Relaxed crystal structures

BiMoS3 (P63mc), relaxed in r2SCAN+rVV10:
{"group": "P6_3mc", "cell": {"a": 3.33, "c": 21.959}, "sites": [["Bi", "2b", "1/3", "2/3", 0], ["Mo", "2b", "1/3", "2/3", 0.2146], ["S", "2b", "1/3", "2/3", 0.4174], ["S", "2b", "1/3", "2/3", 0.6461], ["S", "2b", "1/3", "2/3", 0.7834]]}

BiMoS3 (P21), relaxed in r2SCAN+rVV10:
{"group": "P2_1", "cell": {"a": 6.491, "b": 5.582, "c": 11.926, "beta": 93.84}, "sites": [["Bi", "2a", 0.0364, 0, 0.3812], ["Bi", "2a", 0.4305, 0.6685, 0.3803], ["Mo", "2a", 0.1251, 0.0336, 0.9999], ["Mo", "2a", 0.3751, 0.5347, 0.9998], ["S", "2a", 0.1045, 0.066, 0.5944], ["S", "2a", 0.1097, 0.367, 0.8722], ["S", "2a", 0.1412, 0.368, 0.1292], ["S", "2a", 0.3593, 0.8686, 0.871], ["S", "2a", 0.3909, 0.8681, 0.128], ["S", "2a", 0.4248, 0.6023, 0.5946]]}

BiMoS3 (Pma2), relaxed in r2SCAN+rVV10:
{"group": "Pma2", "cell": {"a": 13.042, "b": 11.924, "c": 5.537}, "sites": [["Bi", "4d", 0.1283, 0.3813, 0], ["Bi", "4d", 0.128, 0.6184, 0.4969], ["Mo", "2a", 0, 0, 0.0912], ["Mo", "2c", 0.25, 0.0003, 0.0909], ["Mo", "4d", 0.125, 0.0007, 0.5931], ["S", "2c", 0.25, 0.1297, 0.758], ["S", "2c", 0.25, 0.8715, 0.7572], ["S", "4d", 0.0003, 0.8711, 0.7577], ["S", "4d", 0.1145, 0.5952, 0.0088], ["S", "4d", 0.1148, 0.4046, 0.5063], ["S", "4d", 0.125, 0.1283, 0.2578], ["S", "4d", 0.1253, 0.8727, 0.2579]]}

BiMoS3 (P1), relaxed in r2SCAN+rVV10:
{"group": "P1", "cell": {"a": 8.322, "b": 8.357, "c": 26.397, "alpha": 86.68, "beta": 94.95, "gamma": 119.85}, "sites": [["Mo", "1a", 0, 0, 0], ["Mo", "1a", 0.1435, 0.4285, 0.0002], ["Mo", "1a", 0.286, 0.8571, -0.0003], ["Mo", "1a", 0.4282, 0.2855, -0.0003], ["Mo", "1a", 0.5716, 0.7142, -0.0003], ["Mo", "1a", 0.7142, 0.1431, -0.0004], ["Mo", "1a", 0.8574, 0.5721, -0.0001], ["S", "1a", 0.3483, 0.6633, 0.0593], ["S", "1a", 0.4905, 0.0915, 0.059], ["S", "1a", 0.633, 0.5198, 0.0592], ["S", "1a", 0.7756, 0.9487, 0.0592], ["S", "1a", 0.9186, 0.377, 0.0593], ["S", "1a", 0.0624, 0.8059, 0.0593], ["S", "1a", 0.2049, 0.2339, 0.0595], ["S", "1a", 0.3189, 0.6695, 0.9405], ["S", "1a", 0.461, 0.0988, 0.94], ["S", "1a", 0.6047, 0.5271, 0.9402], ["S", "1a", 0.7474, 0.956, 0.9403], ["S", "1a", 0.892, 0.3864, 0.9409], ["S", "1a", 0.0333, 0.8136, 0.9403], ["S", "1a", 0.1745, 0.2408, 0.9407], ["Mo", "1a", 0.3914, 0.6523, 0.2368], ["Mo", "1a", 0.5338, 0.0804, 0.2371], ["Mo", "1a", 0.6766, 0.5087, 0.2366], ["Mo", "1a", 0.8197, 0.9376, 0.2371], ["Mo", "1a", 0.9625, 0.3661, 0.2371], ["Mo", "1a", 0.1054, 0.7947, 0.2373], ["Mo", "1a", 0.2477, 0.2234, 0.2368], ["S", "1a", 0.0432, -0.0115, 0.1777], ["S", "1a", 0.1861, 0.418, 0.1775], ["S", "1a", 0.3291, 0.8466, 0.1777], ["S", "1a", 0.4716, 0.2742, 0.1774], ["S", "1a", 0.6153, 0.7038, 0.1774], ["S", "1a", 0.7579, 0.132, 0.1778], ["S", "1a", 0.9014, 0.5606, 0.1776], ["S", "1a", 0.0726, -0.0179, 0.2966], ["S", "1a", 0.2163, 0.4115, 0.2962], ["S", "1a", 0.3585, 0.8388, 0.2966], ["S", "1a", 0.4998, 0.2678, 0.2959], ["S", "1a", 0.6441, 0.6948, 0.2959], ["S", "1a", 0.7864, 0.1243, 0.2967], ["S", "1a", 0.9285, 0.5523, 0.2965], ["S", "1a", 0.1146, 0.2397, 0.4207], ["S", "1a", 0.6225, 0.2448, 0.4217], ["S", "1a", 0.1295, 0.7635, 0.4192], ["S", "1a", 0.6242, 0.7656, 0.4203], ["Bi", "1a", 0.2985, 0.0799, 0.4704], ["Bi", "1a", 0.8019, 0.0816, 0.4714], ["Bi", "1a", 0.305, 0.5912, 0.471], ["Bi", "1a", 0.8035, 0.5857, 0.4715], ["S", "1a", -0.0201, -0.1048, 0.5406], ["S", "1a", 0.4707, -0.1119, 0.541], ["S", "1a", -0.0109, 0.4306, 0.5387], ["S", "1a", 0.4959, 0.4288, 0.5383], ["Bi", "1a", 0.1672, 0.2403, 0.6056], ["Bi", "1a", 0.6695, 0.2459, 0.6057], ["Bi", "1a", 0.165, 0.7371, 0.6065], ["Bi", "1a", 0.6653, 0.7353, 0.6066], ["S", "1a", 0.3489, 0.0808, 0.6566], ["S", "1a", 0.8522, 0.08, 0.6565], ["S", "1a", 0.3435, 0.561, 0.6587], ["S", "1a", 0.836, 0.5507, 0.6611], ["S", "1a", 1.0418, 0.9116, 0.7553], ["Bi", "1a", 0.5433, -0.0827, 0.7461], ["Bi", "1a", 0.059, 0.4012, 0.7598], ["Bi", "1a", 0.5237, 0.4002, 0.7579], ["S", "1a", 0.304, 0.3849, 0.8243], ["Bi", "1a", 0.719, 0.2257, 0.8221], ["Bi", "1a", 0.2118, 0.7702, 0.8105], ["Bi", "1a", 0.7584, 0.7648, 0.8102]]}

BiMoS3 (P21/c), relaxed in r2SCAN+rVV10:
{"group": "P2_1/c", "cell": {"a": 7.004, "b": 13.81, "c": 8.396, "beta": 90.19}, "sites": [["Mo", "4e", 0.0951, 0.0385, 0.1295], ["Mo", "4e", 0.6582, 0.037, 0.1209], ["Bi", "4e", 0.3786, 0.155, 0.4868], ["Bi", "4e", 0.8742, 0.1631, 0.5094], ["S", "4e", 0.3713, 0.1169, 0.9921], ["S", "4e", 0.8804, 0.1235, 0.9613], ["S", "4e", 0.3794, 0.9932, 0.3127], ["S", "4e", 0.872, 0.9926, 0.336], ["S", "4e", 0.1158, 0.1972, 0.2795], ["S", "4e", 0.635, 0.1974, 0.2739]]}

BiMoS3 (P-3), relaxed in r2SCAN+rVV10:
{"group": "P-3", "cell": {"a": 8.381, "c": 25.877}, "sites": [["Mo", "2d", "1/3", "2/3", 0.1197], ["Mo", "6g", 0.4765, 0.0952, 0.1203], ["Mo", "6g", 0.7621, 0.9523, 0.1202], ["S", "2d", "2/3", "1/3", 0.0601], ["S", "6g", 0.5245, 0.9052, 0.0598], ["S", "6g", 0.2384, 0.0477, 0.0601], ["S", "2d", "2/3", "1/3", 0.1808], ["S", "6g", 0.5239, 0.9036, 0.18], ["S", "6g", 0.2389, 0.0479, 0.1805], ["Bi", "1b", 0, 0, 0.5], ["Bi", "3f", 0.5, 0, 0.5], ["Bi", "2d", "2/3", "1/3", 0.4282], ["S", "6g", 0.1616, 0.3263, 0.4373], ["Bi", "2d", "1/3", "2/3", 0.3631], ["Bi", "6g", 0.3249, 0.1625, 0.3548], ["S", "2c", 0, 0, 0.301], ["S", "6g", 0.4896, -0.0133, 0.3097]]}

BiMoS3 (P21), relaxed in r2SCAN+rVV10:
{"group": "P2_1", "cell": {"a": 6.252, "b": 5.527, "c": 13.137, "beta": 91.71}, "sites": [["Bi", "2a", 0.2368, 0, 0.1122], ["Bi", "2a", 0.2634, 0.0066, 0.8788], ["Mo", "2a", 0.1257, 0.589, 0.5], ["Mo", "2a", 0.3744, 0.09, 0.4998], ["S", "2a", 0.1164, 0.2566, 0.381], ["S", "2a", 0.1313, 0.2565, 0.619], ["S", "2a", 0.1518, 0.5192, 0.1311], ["S", "2a", 0.3517, 0.4871, 0.8593], ["S", "2a", 0.3681, 0.7574, 0.3809], ["S", "2a", 0.383, 0.7589, 0.6185]]}

BiMoS3 (P1), relaxed in r2SCAN+rVV10:
{"group": "P1", "cell": {"a": 12.732, "b": 9.683, "c": 12.404, "alpha": 93.96, "beta": 84.22, "gamma": 118.66}, "sites": [["Mo", "1a", 0, 0, 0], ["Mo", "1a", 0.2495, -0.001, -0.0011], ["Mo", "1a", 0.4996, -0.0009, -0.0012], ["Mo", "1a", 0.7501, 0.0003, -0.0004], ["Mo", "1a", 0, 0.3343, 0.002], ["Mo", "1a", 0.2501, 0.3341, 0.0003], ["Mo", "1a", 0.5001, 0.3331, -0.0013], ["Mo", "1a", 0.7502, 0.3335, 0.0002], ["Mo", "1a", -0.0002, 0.6674, -0.0015], ["Mo", "1a", 0.2506, 0.6681, -0.0009], ["Mo", "1a", 0.501, 0.6677, -0.0018], ["Mo", "1a", 0.7503, 0.6671, -0.0024], ["S", "1a", 0.0731, 0.2258, 0.1259], ["S", "1a", 0.3228, 0.2254, 0.1241], ["S", "1a", 0.5721, 0.2252, 0.1243], ["S", "1a", 0.8222, 0.2254, 0.126], ["S", "1a", 0.0731, 0.5613, 0.123], ["S", "1a", 0.3243, 0.561, 0.1225], ["S", "1a", 0.5732, 0.5584, 0.1214], ["S", "1a", 0.8221, 0.5586, 0.1219], ["S", "1a", 0.073, 0.8923, 0.1241], ["S", "1a", 0.3232, 0.8934, 0.1237], ["S", "1a", 0.5727, 0.8928, 0.1235], ["S", "1a", 0.8223, 0.8916, 0.124], ["S", "1a", 0.0935, 0.2189, 0.8777], ["S", "1a", 0.3429, 0.2168, 0.876], ["S", "1a", 0.5949, 0.2169, 0.8761], ["S", "1a", 0.8457, 0.2192, 0.8776], ["S", "1a", 0.0939, 0.55, 0.8749], ["S", "1a", 0.3443, 0.5507, 0.8743], ["S", "1a", 0.594, 0.55, 0.873], ["S", "1a", 0.8439, 0.5497, 0.8734], ["S", "1a", 0.0936, 0.8836, 0.8744], ["S", "1a", 0.3435, 0.8827, 0.874], ["S", "1a", 0.5946, 0.8843, 0.8739], ["S", "1a", 0.8449, 0.8854, 0.8741], ["Bi", "1a", 0.1294, -0.0131, 0.4363], ["Bi", "1a", 0.4549, -0.0173, 0.4409], ["Bi", "1a", 0.7826, -0.0215, 0.4397], ["S", "1a", 0.0292, 0.2411, 0.4252], ["S", "1a", 0.3842, 0.2596, 0.4209], ["S", "1a", 0.7056, 0.2598, 0.4201], ["Bi", "1a", 0.2828, 0.4634, 0.3759], ["Bi", "1a", 0.6256, 0.4772, 0.3727], ["Bi", "1a", 0.9554, 0.4688, 0.3751], ["S", "1a", 0.1989, 0.6748, 0.3638], ["S", "1a", 0.5199, 0.6781, 0.3663], ["S", "1a", 0.8774, 0.6894, 0.3635], ["Bi", "1a", 0.2119, 0.8052, 0.5597], ["Bi", "1a", 0.5376, 0.801, 0.5636], ["Bi", "1a", 0.883, 0.8096, 0.5589], ["S", "1a", 0.2821, 0.5283, 0.58], ["S", "1a", 0.6369, 0.5473, 0.5747], ["S", "1a", 0.9608, 0.5292, 0.5799], ["Bi", "1a", 0.0402, 0.3108, 0.627], ["Bi", "1a", 0.3835, 0.3246, 0.625], ["Bi", "1a", 0.7111, 0.3205, 0.625], ["S", "1a", 0.1462, 0.1092, 0.6332], ["S", "1a", 0.4677, 0.1134, 0.6371], ["S", "1a", 0.7882, 0.0994, 0.635]]}

BiMoS3 (P3), relaxed in r2SCAN+rVV10:
{"group": "P3", "cell": {"a": 8.347, "c": 26.335}, "sites": [["Mo", "1a", 0, 0, 0], ["Mo", "3d", 0.1432, 0.4289, -0.0012], ["Mo", "3d", 0.4289, 0.2858, -0.001], ["S", "1b", "1/3", "2/3", 0.0582], ["S", "3d", 0.4759, 0.0949, 0.0582], ["S", "3d", 0.7605, 0.952, 0.0586], ["S", "1b", "1/3", "2/3", 0.939], ["S", "3d", 0.4763, 0.0953, 0.9393], ["S", "3d", 0.7642, 0.9541, 0.9403], ["Mo", "1b", "1/3", "2/3", 0.2352], ["Mo", "3d", 0.4765, 0.0954, 0.2358], ["Mo", "3d", 0.7619, 0.9521, 0.2359], ["S", "1a", 0, 0, 0.1766], ["S", "3d", 0.1421, 0.4279, 0.1763], ["S", "3d", 0.4283, 0.2856, 0.1765], ["S", "1a", 0, 0, 0.2954], ["S", "3d", 0.143, 0.43, 0.2947], ["S", "3d", 0.428, 0.2855, 0.2953], ["S", "1c", "2/3", "1/3", 0.4189], ["S", "3d", 0.1671, 0.3299, 0.4197], ["Bi", "1b", "1/3", "2/3", 0.469], ["Bi", "3d", 0.3339, 0.1667, 0.4695], ["S", "1a", 0, 0, 0.5398], ["S", "3d", 0.4993, -0.0026, 0.5382], ["Bi", "1c", "2/3", "1/3", 0.6013], ["Bi", "3d", 0.1656, 0.3308, 0.603], ["S", "1b", "1/3", "2/3", 0.6598], ["S", "3d", 0.3321, 0.1653, 0.655], ["S", "1a", 0, 0, 0.7798], ["Bi", "3d", 0.5035, 0.0012, 0.7429], ["S", "1c", "2/3", "1/3", 0.7907], ["Bi", "3d", 0.172, 0.3507, 0.8162]]}

BiMoS3 (P1), relaxed in r2SCAN+rVV10:
{"group": "P1", "cell": {"a": 8.383, "b": 8.366, "c": 26.019, "alpha": 87.9, "beta": 93, "gamma": 120.14}, "sites": [["Mo", "1a", 0, 0, 0], ["Mo", "1a", 0.1426, 0.4278, 0.0001], ["Mo", "1a", 0.286, 0.8569, -0.0002], ["Mo", "1a", 0.4279, 0.2851, -0.0001], ["Mo", "1a", 0.5719, 0.714, 0], ["Mo", "1a", 0.7141, 0.1434, 0.0002], ["Mo", "1a", 0.8572, 0.5711, -0.0002], ["S", "1a", 0.3422, 0.6641, 0.06], ["S", "1a", 0.4841, 0.0923, 0.06], ["S", "1a", 0.6277, 0.5208, 0.0599], ["S", "1a", 0.7705, 0.95, 0.0601], ["S", "1a", 0.9134, 0.3788, 0.0601], ["S", "1a", 0.0563, 0.8067, 0.0598], ["S", "1a", 0.1989, 0.235, 0.0601], ["S", "1a", 0.3255, 0.6677, 0.9403], ["S", "1a", 0.4681, 0.0982, 0.9397], ["S", "1a", 0.6103, 0.5256, 0.9398], ["S", "1a", 0.7534, 0.9565, 0.9404], ["S", "1a", 0.8969, 0.3835, 0.9399], ["S", "1a", 0.0393, 0.8122, 0.9398], ["S", "1a", 0.1814, 0.2402, 0.9398], ["Mo", "1a", 0.3671, 0.6559, 0.2391], ["Mo", "1a", 0.5101, 0.0846, 0.2398], ["Mo", "1a", 0.6526, 0.5126, 0.2397], ["Mo", "1a", 0.7956, 0.9413, 0.2398], ["Mo", "1a", 0.9383, 0.3703, 0.2396], ["Mo", "1a", 0.0816, 0.799, 0.2399], ["Mo", "1a", 0.2238, 0.2272, 0.2397], ["S", "1a", 0.0249, -0.0086, 0.1798], ["S", "1a", 0.1673, 0.4197, 0.1794], ["S", "1a", 0.3108, 0.8496, 0.1795], ["S", "1a", 0.4535, 0.2771, 0.1797], ["S", "1a", 0.5973, 0.7059, 0.1795], ["S", "1a", 0.7394, 0.1343, 0.1798], ["S", "1a", 0.8826, 0.5635, 0.1798], ["S", "1a", 0.042, -0.0134, 0.3001], ["S", "1a", 0.1851, 0.4165, 0.2991], ["S", "1a", 0.3289, 0.8433, 0.2994], ["S", "1a", 0.4696, 0.2719, 0.2998], ["S", "1a", 0.6122, 0.6993, 0.2993], ["S", "1a", 0.7567, 0.1293, 0.2999], ["S", "1a", 0.8994, 0.5582, 0.2999], ["S", "1a", 0.2011, 0.3171, 0.4262], ["S", "1a", 0.7014, 0.3206, 0.4254], ["S", "1a", 0.201, 0.8274, 0.4251], ["S", "1a", 0.707, 0.8319, 0.4254], ["Bi", "1a", 0.3767, 0.1546, 0.4758], ["Bi", "1a", 0.8768, 0.1555, 0.476], ["Bi", "1a", 0.3769, 0.6571, 0.4745], ["Bi", "1a", 0.8767, 0.6571, 0.4746], ["S", "1a", 0.0499, -0.0203, 0.5472], ["S", "1a", 0.5492, -0.0228, 0.5469], ["S", "1a", 0.0591, 0.4955, 0.5452], ["S", "1a", 0.5538, 0.4942, 0.5452], ["Bi", "1a", 0.2287, 0.3186, 0.6078], ["Bi", "1a", 0.7286, 0.3183, 0.6076], ["Bi", "1a", 0.2299, 0.819, 0.6101], ["Bi", "1a", 0.7294, 0.819, 0.6102], ["S", "1a", 0.4064, 0.1531, 0.6615], ["S", "1a", 0.9032, 0.1542, 0.6615], ["S", "1a", 0.4023, 0.6459, 0.6677], ["S", "1a", 0.9022, 0.6452, 0.6674], ["Bi", "1a", 0.0836, -0.0157, 0.7497], ["Bi", "1a", 0.584, -0.0184, 0.7511], ["Bi", "1a", 0.0836, 0.4839, 0.7494], ["Bi", "1a", 0.5834, 0.4818, 0.748], ["S", "1a", 0.2597, 0.3177, 0.7969], ["S", "1a", 0.757, 0.3156, 0.7972], ["Bi", "1a", 0.2592, 0.817, 0.8203], ["Bi", "1a", 0.7614, 0.8103, 0.8201]]}

BiMoS3 (P3), no spin, relaxed in r2SCAN+rVV10:
{"group": "P3", "cell": {"a": 8.327, "c": 27.313}, "sites": [["Mo", "1a", 0, 0, 0], ["Mo", "3d", 0.1433, 0.4287, -0.0004], ["Mo", "3d", 0.4291, 0.2857, -0.0004], ["S", "1b", "1/3", "2/3", 0.0573], ["S", "3d", 0.4757, 0.0945, 0.057], ["S", "3d", 0.762, 0.9535, 0.0569], ["S", "1b", "1/3", "2/3", 0.9423], ["S", "3d", 0.476, 0.0948, 0.942], ["S", "3d", 0.7634, 0.954, 0.9428], ["S", "1c", "2/3", "1/3", 0.1749], ["S", "3d", 0.1679, 0.3424, 0.1767], ["Bi", "1b", "1/3", "2/3", 0.2258], ["Bi", "3d", 0.3365, 0.167, 0.2255], ["S", "1a", 0, 0, 0.29], ["S", "3d", 0.5039, 0.0143, 0.2913], ["Bi", "1c", "2/3", "1/3", 0.3558], ["Bi", "3d", 0.1647, 0.3304, 0.3565], ["S", "1b", "1/3", "2/3", 0.4053], ["S", "3d", 0.3241, 0.1593, 0.4058], ["Mo", "1b", "1/3", "2/3", 0.5819], ["Mo", "3d", 0.4763, 0.0947, 0.5823], ["Mo", "3d", 0.7626, 0.953, 0.5819], ["S", "1a", 0, 0, 0.5242], ["S", "3d", 0.1426, 0.4283, 0.5245], ["S", "3d", 0.4298, 0.2862, 0.5251], ["S", "1a", 0, 0, 0.6394], ["S", "3d", 0.1445, 0.4285, 0.6393], ["S", "3d", 0.4276, 0.2839, 0.6394], ["S", "1a", 0, 0, 0.794], ["Bi", "3d", 0.4992, 0.0004, 0.753], ["S", "1c", "2/3", "1/3", 0.7988], ["Bi", "3d", 0.1805, 0.3599, 0.8241]]}

BiMoS3 (Amm2), relaxed in r2SCAN+rVV10:
{"group": "Amm2", "cell": {"a": 9.567, "b": 23.864, "c": 5.548}, "sites": [["Bi", "4d", 0, 0.1902, 0], ["Bi", "8f", 0.3376, 0.1879, 0.5034], ["Mo", "2a", 0, 0, 0.9217], ["Mo", "2b", 0.5, 0, 0.4234], ["Mo", "4c", 0.1667, 0, 0.4247], ["Mo", "4c", 0.3347, 0, 0.9234], ["S", "4d", 0, 0.0649, 0.255], ["S", "4d", 0, 0.2016, 0.4948], ["S", "4e", 0.5, 0.0659, 0.7542], ["S", "8f", 0.1675, 0.0654, 0.7572], ["S", "8f", 0.3019, 0.2013, 0.0059], ["S", "8f", 0.3334, 0.065, 0.2577]]}
